Relaxed surfaces of MgNb2O6 (P42/mnm)

Miller indices refer to the conventional cell with roughly a = 4.7 Å, c = 9.2 Å. A slab's termination, or an adsorbate's site, needn't be the most stable one. Unless it was free, the lattice is the bulk crystal's, which may come from another functional.

A (101) slab (6 Mg, 12 Nb and 36 O atoms), relaxed in r2SCAN with the first 24 atoms held:
54
Lattice="4.7279 0 0 0 10.3295 0 0 0 27.3908" pbc="T T F"
O 1.409 2.705 11.481
O 0.955 7.87 11.481
Mg 2.364 0.837 11.594
Mg 0 6.001 11.594
O 3.773 4.133 11.706
O 3.319 9.298 11.706
O 0.895 0.164 12.899
O 1.469 5.329 12.899
Nb 2.364 3.55 12.99
Nb 0 8.714 12.99
O 3.319 1.831 13.179
O 3.773 6.995 13.179
O 0.955 2.843 14.212
O 1.409 8.008 14.212
Nb 0 1.125 14.401
Nb 2.364 6.289 14.401
O 3.259 4.51 14.491
O 3.833 9.674 14.491
O 1.409 0.541 15.685
O 0.955 5.706 15.685
Mg 0 3.837 15.797
Mg 2.364 9.002 15.797
O 3.773 1.969 15.909
O 3.319 7.134 15.909
O 1.852 4.781 7.266
O 3.668 1.312 7.45
Mg 2.532 2.922 7.696
O 1.543 7.46 8.627
O 1 2.331 8.814
Nb 2.189 5.691 8.793
Nb 4.525 0.537 8.869
O 3.744 9.194 8.94
O 3.526 4.106 8.988
O 1.432 10.155 9.849
O 1.006 5.032 10.073
Nb 0.035 3.279 10.195
O 3.347 6.704 10.208
Nb 2.371 8.416 10.157
O 3.756 1.528 10.289
O 1.392 3.146 17.102
Nb 2.399 1.395 17.196
Nb 0.007 6.588 17.234
O 0.983 8.3 17.183
O 3.37 9.972 17.318
O 3.796 4.849 17.541
O 1.163 0.568 18.403
Nb 2.161 4.137 18.522
O 1.38 5.81 18.451
O 3.364 2.343 18.576
Nb 4.553 9.313 18.597
O 3.907 7.544 18.764
Mg 0.168 1.752 19.695
O 1.304 3.362 19.941
O 4.216 10.223 20.125
